Relaxed surfaces of GeBe24Zn7Te32 (Cm)

Miller indices refer to the conventional cell with roughly a = 16.4 Å, b = 16.3 Å, c = 11.6 Å, beta = 90.0°. A slab's termination, or an adsorbate's site, needn't be the most stable one. Unless it was free, the lattice is the bulk crystal's, which may come from another functional.

A (100) slab (48 Be, 2 Ge, 64 Te and 14 Zn atoms), relaxed in r2SCAN with the first 64 atoms held:
128
Lattice="11.6061 0 0 0 16.3427 0 0 0 28.7568" pbc="T T F"
Te 10.096 2.142 11.241
Be 0.003 4.12 11.243
Be 5.817 4.093 11.248
Te 4.324 6.031 11.211
Te 10.177 6.161 11.242
Be 0.01 8.171 11.167
Zn 5.801 8.171 11.233
Te 10.177 10.181 11.242
Te 4.324 10.312 11.211
Be 0.003 12.223 11.243
Be 5.817 12.25 11.248
Te 10.096 14.201 11.241
Zn 5.8 0 11.258
Zn 11.585 0 11.323
Te 4.335 2.149 11.283
Te 4.335 14.194 11.283
Te 1.635 8.171 12.975
Te 1.506 4.095 13.213
Te 7.301 4.081 13.195
Be 2.937 6.113 13.225
Be 8.671 6.123 13.241
Be 2.937 10.229 13.225
Be 8.671 10.22 13.241
Te 1.506 12.248 13.213
Te 7.301 12.261 13.195
Be 2.901 2.047 13.307
Be 8.708 2.046 13.293
Be 2.901 14.296 13.307
Be 8.708 14.297 13.293
Te 1.505 0 13.428
Te 7.314 0 13.377
Te 7.294 8.171 13.364
Be 5.802 0 15.345
Te 10.102 1.948 15.342
Zn 0.012 4.057 15.346
Zn 5.807 4.09 15.343
Te 9.892 5.999 15.347
Te 4.282 6.212 15.329
Ge 0.049 8.171 15.332
Be 5.793 8.171 15.341
Te 4.282 10.131 15.329
Te 9.892 10.343 15.347
Zn 0.012 12.285 15.346
Zn 5.807 12.253 15.343
Te 10.102 14.395 15.342
Be 11.601 0 15.37
Te 4.287 1.963 15.356
Te 4.287 14.38 15.356
Te 7.315 0 17.311
Te 7.289 8.171 17.322
Te 1.429 0 17.374
Be 2.879 2.034 17.402
Be 8.735 2.019 17.404
Be 2.978 6.096 17.445
Be 8.637 6.094 17.435
Be 2.978 10.247 17.445
Be 8.637 10.249 17.435
Be 2.879 14.308 17.402
Be 8.735 14.324 17.404
Te 7.297 4.047 17.494
Te 1.513 4.096 17.475
Te 1.513 12.247 17.475
Te 7.297 12.296 17.494
Te 1.737 8.171 17.613
Ge 0.241 0 6.796
Te 9.955 1.965 7.04
Te 9.98 6.243 7.033
Te 9.98 10.1 7.033
Te 9.955 14.378 7.04
Te 4.186 1.934 7.095
Te 4.159 6.244 7.073
Te 4.159 10.098 7.073
Te 4.186 14.409 7.095
Zn 11.216 4.099 7.599
Zn 11.216 12.244 7.599
Be 5.404 0 7.726
Zn 5.406 4.101 7.655
Be 5.382 8.171 7.712
Be 11.19 8.171 7.67
Zn 5.406 12.242 7.655
Te 7.335 0 9.131
Te 7.325 8.171 9.109
Be 2.948 2.03 9.216
Be 8.745 2.034 9.164
Be 2.886 6.133 9.171
Be 8.755 6.148 9.165
Te 1.437 8.171 9.172
Be 2.886 10.209 9.171
Be 8.755 10.195 9.165
Be 2.948 14.312 9.216
Be 8.745 14.309 9.164
Te 1.547 0 9.252
Te 1.53 4.075 9.288
Te 7.371 4.095 9.29
Te 7.371 12.248 9.29
Te 1.53 12.268 9.288
Be 0.033 0 19.429
Te 10.214 2.021 19.377
Te 4.32 2.1 19.423
Te 10.153 6.048 19.397
Te 10.153 10.295 19.397
Te 4.32 14.242 19.423
Te 10.214 14.322 19.377
Zn 5.894 0 19.549
Be 5.839 4.039 19.513
Be 0.02 4.057 19.465
Te 4.387 6.017 19.466
Te 4.387 10.326 19.466
Be 0.02 12.285 19.465
Be 5.839 12.303 19.513
Zn 5.893 8.171 19.572
Zn 0.097 8.171 19.678
Be 8.404 2.037 20.947
Be 2.464 2.064 20.919
Be 2.464 14.279 20.919
Be 8.404 14.306 20.947
Be 2.548 6.103 21.004
Be 8.36 6.092 20.971
Be 2.548 10.24 21.004
Be 8.36 10.251 20.971
Te 1.377 0 21.488
Te 7.232 4.046 21.546
Te 1.341 4.09 21.543
Te 1.341 12.252 21.543
Te 7.232 12.296 21.546
Te 7.408 0 21.707
Te 7.415 8.171 21.725
Te 1.624 8.171 21.829

A (100) slab (48 Be, 2 Ge, 64 Te and 14 Zn atoms), relaxed in r2SCAN with the first 63 atoms held:
128
Lattice="11.6061 0 0 0 16.3427 0 0 0 28.7168" pbc="T T F"
Be 2.934 2.058 11.243
Te 1.503 4.076 11.231
Te 7.298 4.09 11.213
Te 1.503 12.266 11.231
Te 7.298 12.253 11.213
Be 2.934 14.285 11.243
Be 8.668 2.049 11.259
Be 2.898 6.124 11.325
Be 8.705 6.126 11.311
Be 2.898 10.218 11.325
Be 8.705 10.217 11.311
Be 8.668 14.294 11.259
Te 7.291 0 11.382
Te 1.502 8.171 11.446
Te 7.311 8.171 11.395
Ge 0.046 0 13.35
Te 4.279 1.96 13.347
Te 4.279 14.383 13.347
Be 5.79 0 13.359
Te 9.889 2.172 13.365
Zn 0.009 4.114 13.364
Zn 5.804 4.081 13.361
Te 4.284 6.209 13.374
Te 10.099 6.223 13.36
Be 5.799 8.171 13.363
Be 11.598 8.171 13.388
Te 4.284 10.134 13.374
Te 10.099 10.119 13.36
Zn 0.009 12.229 13.364
Zn 5.804 12.261 13.361
Te 9.889 14.171 13.365
Te 7.286 0 15.34
Te 7.312 8.171 15.329
Be 2.876 6.137 15.42
Be 8.732 6.152 15.422
Te 1.426 8.171 15.392
Be 2.876 10.206 15.42
Be 8.732 10.19 15.422
Be 2.975 2.076 15.463
Be 8.634 2.078 15.453
Te 1.51 4.075 15.493
Te 7.294 4.125 15.512
Te 7.294 12.218 15.512
Te 1.51 12.267 15.493
Be 2.975 14.267 15.463
Be 8.634 14.265 15.453
Te 1.734 0 15.631
Te 4.324 6.031 17.428
Be 0.01 8.171 17.384
Zn 5.801 8.171 17.45
Te 4.324 10.312 17.428
Zn 5.8 0 17.475
Zn 11.585 0 17.54
Te 4.335 2.149 17.5
Te 10.096 2.142 17.458
Be 0.003 4.12 17.46
Be 5.817 4.093 17.465
Te 10.177 6.161 17.459
Te 10.177 10.181 17.459
Be 0.003 12.223 17.46
Be 5.817 12.25 17.465
Te 4.335 14.194 17.5
Te 10.096 14.201 17.458
Te 7.407 0 6.979
Te 1.543 8.171 7.008
Te 7.394 8.171 7
Te 1.426 0 7.061
Te 1.336 4.09 7.161
Te 7.219 4.078 7.163
Te 1.336 12.252 7.161
Te 7.219 12.265 7.163
Be 8.385 2.049 7.747
Be 2.485 2.063 7.738
Be 2.513 6.106 7.743
Be 8.361 6.104 7.743
Be 2.513 10.237 7.743
Be 8.361 10.238 7.743
Be 2.485 14.28 7.738
Be 8.385 14.293 7.747
Be 0.046 0 9.108
Zn 5.885 0 9.133
Te 4.362 2.143 9.232
Be 0.013 4.052 9.236
Be 5.829 4.111 9.199
Zn 0.089 8.171 9.206
Zn 5.888 8.171 9.161
Be 5.829 12.231 9.199
Be 0.013 12.291 9.236
Te 4.362 14.2 9.232
Te 10.209 2.014 9.306
Te 10.149 6.04 9.318
Te 4.323 6.064 9.297
Te 4.323 10.279 9.297
Te 10.149 10.303 9.318
Te 10.209 14.329 9.306
Te 1.626 0 10.988
Te 1.47 8.171 19.328
Te 1.529 4.091 19.416
Te 7.376 4.121 19.415
Te 7.376 12.221 19.415
Te 1.529 12.252 19.416
Be 8.73 2.057 19.548
Be 2.907 6.154 19.459
Be 8.775 6.172 19.526
Be 2.907 10.189 19.459
Be 8.775 10.171 19.526
Be 8.73 14.286 19.548
Te 7.339 0 19.585
Be 2.922 2.053 19.566
Te 7.325 8.171 19.584
Be 2.922 14.289 19.566
Te 1.523 0 19.663
Be 5.418 0 21.004
Zn 5.407 4.115 21.046
Be 5.372 8.171 20.968
Zn 5.407 12.227 21.046
Be 11.198 0 21.051
Zn 11.215 4.077 21.106
Zn 11.215 12.266 21.106
Te 4.13 6.255 21.587
Te 4.13 10.088 21.587
Te 4.219 1.946 21.651
Te 9.977 1.933 21.662
Te 9.965 6.217 21.66
Te 9.965 10.125 21.66
Te 4.219 14.397 21.651
Te 9.977 14.41 21.662
Ge 0.265 8.171 21.835

A (11-1) slab (48 Be, 2 Ge, 64 Te and 14 Zn atoms), relaxed in r2SCAN with the first 63 atoms held:
128
Lattice="11.5756 0 0 0.0359 16.3897 0 0 0 28.7227" pbc="T T F"
Te 4.325 0.027 11.245
Be 2.959 2.088 11.216
Zn 8.67 2.063 11.242
Te 4.369 4.084 11.221
Be 2.913 6.114 11.239
Te 4.412 8.095 11.247
Zn 2.92 10.242 11.247
Te 10.212 12.345 11.235
Te 4.447 12.366 11.233
Be 2.972 14.334 11.2
Be 8.665 14.282 11.202
Te 10.207 4.166 11.25
Be 8.694 6.13 11.255
Te 10.199 8.104 11.308
Zn 8.7 10.228 11.252
Te 7.183 6.132 13.215
Te 1.415 6.191 13.212
Te 1.568 14.086 13.176
Te 7.199 14.349 13.203
Ge 0.009 0.039 13.325
Be 5.765 0.019 13.281
Te 1.678 2.337 13.267
Be 5.785 4.079 13.28
Be 0.048 4.163 13.279
Be 0.021 8.198 13.312
Be 5.805 8.191 13.296
Be 11.598 12.204 13.286
Be 5.814 12.295 13.297
Te 7.189 2.044 13.385
Te 1.426 10.202 13.396
Te 7.199 10.244 13.38
Te 4.387 0.088 15.339
Be 2.953 2.105 15.344
Te 10.202 4.017 15.33
Zn 2.91 6.155 15.339
Zn 8.694 6.151 15.35
Te 4.412 8.282 15.347
Te 10.209 8.284 15.327
Be 8.702 10.249 15.349
Be 8.621 2.097 15.408
Te 4.437 4.05 15.359
Be 2.921 10.251 15.383
Te 4.431 12.212 15.354
Te 10.223 12.207 15.352
Zn 2.939 14.338 15.369
Zn 8.652 14.292 15.371
Te 9.968 0.096 15.657
Te 1.393 2.057 17.296
Te 7.126 2.08 17.349
Be 0.041 8.21 17.342
Te 7.181 10.263 17.308
Be 5.765 0.004 17.399
Be 5.779 4.119 17.403
Be 11.576 4.101 17.386
Be 5.771 8.231 17.408
Te 1.484 10.254 17.426
Be 0.042 12.288 17.414
Be 5.786 12.285 17.404
Be 11.552 0.021 17.49
Te 1.4 6.149 17.459
Te 7.139 6.155 17.455
Te 7.161 14.322 17.5
Te 1.403 14.358 17.473
Te 4.496 0.11 7.042
Te 10.323 0.117 6.961
Te 4.499 3.978 7.035
Te 4.518 12.146 7.026
Te 10.36 3.967 7.087
Te 4.523 8.289 7.056
Te 10.327 8.294 7.085
Te 10.307 12.183 7.062
Zn 3.291 6.137 7.613
Zn 9.119 6.123 7.641
Zn 3.331 14.322 7.591
Zn 9.109 14.371 7.611
Be 3.303 2.046 7.721
Be 9.116 2.036 7.681
Be 3.304 10.221 7.694
Be 9.109 10.234 7.706
Te 7.172 2.053 9.091
Be 5.766 4.087 9.144
Te 1.395 10.231 9.132
Te 7.188 10.22 9.119
Be 5.785 12.26 9.131
Be 0.05 16.385 9.068
Be 5.741 0.018 9.163
Be 0.03 4.075 9.198
Be 5.786 8.175 9.164
Be 11.562 8.185 9.208
Be 11.583 12.283 9.155
Te 7.132 14.323 9.25
Te 1.461 2.035 9.261
Te 1.377 6.14 9.301
Te 7.166 6.127 9.288
Te 1.403 14.327 9.265
Te 10.079 16.258 10.982
Te 10.15 8.124 19.316
Te 4.34 4.212 19.403
Te 10.144 4.179 19.403
Be 8.65 6.169 19.433
Te 4.295 8.227 19.396
Te 4.305 12.269 19.389
Te 10.173 12.368 19.426
Te 4.372 16.309 19.399
Zn 2.812 2.068 19.533
Be 2.861 6.201 19.46
Be 2.874 10.246 19.464
Zn 8.61 10.238 19.533
Be 2.903 14.314 19.466
Be 8.681 14.335 19.497
Te 10.165 16.321 19.513
Zn 8.585 2.063 19.568
Be 6.131 8.203 20.939
Be 6.129 12.294 20.945
Be 0.45 12.358 20.944
Be 0.375 4.105 20.975
Be 6.145 4.144 20.959
Be 0.415 16.371 21.027
Be 6.166 16.369 20.97
Te 1.593 6.089 21.547
Te 7.313 6.179 21.507
Te 1.553 10.313 21.516
Te 7.297 14.32 21.539
Te 1.604 14.359 21.559
Te 1.349 2.054 21.724
Te 7.074 2.062 21.727
Te 7.122 10.246 21.707
Ge 11.364 8.181 21.778

A (111) slab (48 Be, 2 Ge, 64 Te and 14 Zn atoms), relaxed in r2SCAN with the first 63 atoms held:
128
Lattice="11.5756 0 0 -0.0421 16.394 0 0 0 28.7707" pbc="T T F"
Be 2.953 2.051 11.222
Be 8.621 2.115 11.23
Be 2.917 14.317 11.227
Te 7.189 0.092 11.277
Te 1.393 4.003 11.275
Te 7.126 4.057 11.252
Zn 2.881 6.151 11.268
Zn 8.661 6.157 11.283
Te 1.387 8.3 11.314
Te 7.16 8.285 11.273
Be 2.882 10.287 11.271
Be 8.663 10.253 11.272
Te 7.142 12.212 11.263
Te 1.445 12.33 11.273
Zn 8.628 14.343 11.253
Te 4.387 2.041 13.238
Te 9.968 2.359 13.231
Te 4.373 10.246 13.239
Te 10.17 10.226 13.237
Ge 0.009 0.027 13.282
Be 5.765 4.101 13.328
Be 11.552 4.192 13.311
Be -0.018 8.211 13.318
Be 5.766 8.195 13.324
Be 0.002 12.241 13.317
Be 5.732 12.307 13.296
Te 4.283 14.341 13.289
Be 5.723 16.377 13.302
Te 4.373 6.145 13.416
Te 10.16 6.207 13.407
Te 9.998 14.093 13.446
Te 1.376 8.105 15.325
Zn 2.903 2.065 15.378
Zn 8.616 2.067 15.425
Te 1.367 4.169 15.364
Te 7.125 4.197 15.4
Be 2.874 6.132 15.396
Be 8.655 6.149 15.38
Te 7.144 8.109 15.384
Zn 2.871 10.233 15.366
Zn 8.655 10.243 15.37
Te 7.1 12.349 15.372
Te 1.361 12.352 15.378
Be 2.894 14.291 15.371
Be 8.587 14.292 15.423
Te 7.121 16.294 15.361
Te 1.49 16.266 15.624
Te 10.168 6.139 17.345
Te 4.369 14.318 17.339
Be 0.006 4.105 17.433
Be 5.75 4.095 17.437
Te 4.33 6.109 17.426
Be 0.009 8.167 17.353
Be 5.746 8.168 17.436
Be 5.74 12.291 17.408
Be 11.537 12.274 17.426
Te 10.134 14.321 17.36
Be 5.736 16.382 17.415
Te 4.395 2.045 17.504
Te 10.187 2.043 17.51
Te 4.398 10.247 17.472
Te 10.163 10.218 17.504
Be 11.52 16.37 17.507
Te 1.294 16.273 6.937
Te 1.274 4.208 7.087
Te 7.11 4.227 7.073
Te 1.241 8.092 7.096
Te 7.084 8.099 7.102
Te 1.262 12.417 7.084
Te 7.043 12.411 7.095
Te 7.021 16.275 7.112
Zn 2.516 2.041 7.607
Zn 2.469 10.249 7.645
Zn 8.294 2.048 7.665
Be 2.465 6.159 7.719
Be 8.303 6.163 7.738
Zn 8.289 10.267 7.671
Be 8.25 14.346 7.737
Be 2.48 14.356 7.715
Te 4.39 6.168 9.131
Te 10.187 14.359 9.145
Be 0.048 16.378 9.061
Be 0.023 4.095 9.195
Be 5.806 4.141 9.15
Te 10.206 6.152 9.177
Be 0.019 8.209 9.227
Be 5.793 8.207 9.19
Be 0.029 12.325 9.207
Be 5.772 12.289 9.191
Te 4.346 14.317 9.245
Be 5.757 16.384 9.213
Te 10.246 2.029 9.317
Te 4.465 2.082 9.267
Te 4.401 10.243 9.307
Te 10.223 10.27 9.34
Te 1.63 16.37 10.969
Te 1.495 8.16 19.312
Te 7.212 0.063 19.427
Te 7.206 4.025 19.438
Te 1.477 4.11 19.419
Be 2.909 6.142 19.45
Te 7.196 8.249 19.444
Be 2.898 10.191 19.449
Te 1.392 12.187 19.432
Te 7.185 12.198 19.425
Te 1.427 0.081 19.505
Be 8.681 2.047 19.499
Be 2.899 2.076 19.502
Be 8.677 10.219 19.492
Zn 8.772 6.146 19.582
Zn 2.92 14.329 19.564
Zn 8.712 14.329 19.59
Be 5.35 4.065 20.934
Be 5.331 8.209 20.93
Be 5.407 0.015 20.987
Be 11.194 0.027 21.04
Be 11.236 4.06 20.992
Be 5.373 12.25 20.975
Be 11.168 12.293 21.009
Te 4.257 6.137 21.506
Te 4.192 10.228 21.545
Te 4.236 2.038 21.571
Te 10.034 2.058 21.56
Te 9.986 10.288 21.564
Te 4.425 14.326 21.727
Te 10.21 6.068 21.766
Ge 0.319 8.27 21.81
Te 10.198 14.349 21.764

A (010) slab (48 Be, 2 Ge, 64 Te and 14 Zn atoms), relaxed in r2SCAN with the first 64 atoms held:
128
Lattice="11.6061 0 0 0.0062 16.3979 0 0 0 28.6547" pbc="T T F"
Zn 0.009 0.002 11.244
Zn 5.804 -0.001 11.211
Te 1.51 2.131 11.205
Be 0.003 4.097 11.25
Be 5.817 4.103 11.223
Te 7.301 6.049 11.211
Te 1.506 6.067 11.225
Zn 0.012 8.201 11.187
Zn 5.807 8.198 11.22
Te 1.513 10.33 11.226
Te 7.297 10.349 11.177
Be 0.006 12.296 11.182
Be 5.82 12.302 11.208
Te 7.304 14.248 11.22
Te 1.509 14.266 11.206
Te 7.294 2.15 11.255
Te 9.892 8.202 13.129
Te 4.324 4.066 13.161
Be 2.937 6.08 13.243
Be 2.978 10.3 13.226
Be 8.637 10.29 13.224
Te 4.338 12.337 13.152
Te 10.099 12.295 13.159
Te 4.284 0.012 13.339
Be 2.876 2.058 13.267
Be 8.732 2.06 13.282
Te 10.177 4.096 13.291
Be 8.671 6.096 13.253
Te 4.282 8.184 13.342
Be 8.711 14.347 13.256
Be 2.904 14.361 13.254
Te 10.105 16.395 13.353
Be 5.799 0.001 15.301
Be 11.598 0.026 15.301
Te 1.426 2.03 15.301
Te 7.312 1.967 15.301
Be 0.01 4.021 15.301
Zn 5.801 4.088 15.301
Te 1.635 5.83 15.301
Te 7.294 6.219 15.301
Ge 0.049 8.187 15.301
Be 5.793 8.196 15.301
Te 7.289 10.177 15.301
Te 1.737 10.468 15.301
Zn 5.803 12.312 15.301
Zn 11.589 12.377 15.301
Te 7.317 14.431 15.301
Te 1.508 14.482 15.301
Te 10.105 16.395 17.249
Te 4.284 0.012 17.264
Be 2.876 2.058 17.336
Be 8.732 2.06 17.32
Te 10.177 4.096 17.311
Te 4.282 8.184 17.261
Be 8.711 14.347 17.347
Be 2.904 14.361 17.348
Te 4.324 4.066 17.442
Be 2.937 6.08 17.359
Be 8.671 6.096 17.35
Be 2.978 10.3 17.377
Be 8.637 10.29 17.379
Te 10.099 12.295 17.443
Te 9.892 8.202 17.473
Te 4.338 12.337 17.45
Ge 11.368 16.347 6.761
Te 1.635 1.959 7.011
Te 1.609 6.306 7.035
Te 7.415 6.257 7.037
Te 7.416 10.137 7.015
Te 7.435 14.464 7.034
Te 7.426 1.937 7.054
Te 1.506 10.274 7.111
Te 1.534 14.259 7.089
Zn 0.399 4.123 7.581
Zn 6.193 4.098 7.599
Zn 6.207 12.301 7.586
Be 0.39 8.249 7.673
Be 6.205 8.202 7.675
Be 0.378 12.277 7.679
Be 6.212 16.395 7.68
Be 2.862 2.034 9.126
Be 8.69 6.135 9.135
Be 2.88 6.154 9.134
Te 4.274 8.211 9.087
Te 10.075 8.196 9.066
Be 2.881 10.274 9.149
Be 8.708 10.26 9.103
Be 2.862 14.332 9.142
Be 8.689 14.353 9.147
Te 4.267 16.384 9.074
Te 10.047 0.004 9.191
Be 8.66 2.047 9.177
Te 10.137 12.303 9.173
Te 4.253 4.092 9.254
Te 10.08 4.092 9.284
Te 4.275 12.306 9.256
Te 7.309 2.119 19.348
Te 1.47 6.081 19.345
Te 1.471 2.119 19.351
Be 0.004 4.099 19.37
Be 5.799 4.063 19.447
Te 7.259 6.037 19.373
Te 1.474 10.317 19.35
Te 7.234 10.346 19.401
Be 11.607 12.297 19.433
Te 1.471 14.279 19.357
Te 7.293 14.295 19.374
Zn 5.73 0.016 19.487
Zn 11.518 0.002 19.483
Zn 5.723 8.182 19.487
Be 5.795 12.339 19.464
Zn 11.518 8.2 19.566
Be 3.271 2.074 20.918
Be 9.108 2.07 20.91
Be 3.275 6.116 20.915
Be 9.08 6.123 20.921
Be 3.276 10.276 20.922
Be 9.069 10.273 20.941
Be 3.272 14.329 20.924
Be 9.103 14.332 20.93
Te 10.279 4.103 21.443
Te 4.439 4.09 21.503
Te 4.429 12.309 21.516
Te 10.26 12.294 21.498
Te 4.236 0.005 21.658
Te 10.061 0.003 21.678
Te 4.229 8.193 21.661
Te 10.009 8.196 21.728
